Relaxed crystal structures

Sr2Co3O8 (R-3m), relaxed in r2SCAN:
{"group": "R-3m", "cell": {"a": 5.799, "c": 16.238}, "sites": [["Sr", "6c", 0, 0, 0.3517], ["Co", "9d", 0.5, 0, 0.5], ["O", "6c", 0, 0, 0.1043], ["O", "18h", 0.1476, 0.8524, 0.2256]]}

Mg2Co3O8 (R-3m), relaxed in r2SCAN:
{"group": "R-3m", "cell": {"a": 5.559, "c": 14.128}, "sites": [["Mg", "6c", 0, 0, 0.3507], ["Co", "9d", 0.5, 0, 0.5], ["O", "6c", 0, 0, 0.0974], ["O", "18h", 0.1536, 0.8464, 0.2389]]}

Ba2Co3O8 (R-3m), relaxed in r2SCAN:
{"group": "R-3m", "cell": {"a": 5.856, "c": 17.334}, "sites": [["Ba", "6c", 0, 0, 0.3545], ["Co", "9d", 0.5, 0, 0.5], ["O", "6c", 0, 0, 0.1073], ["O", "18h", 0.146, 0.854, 0.2208]]}
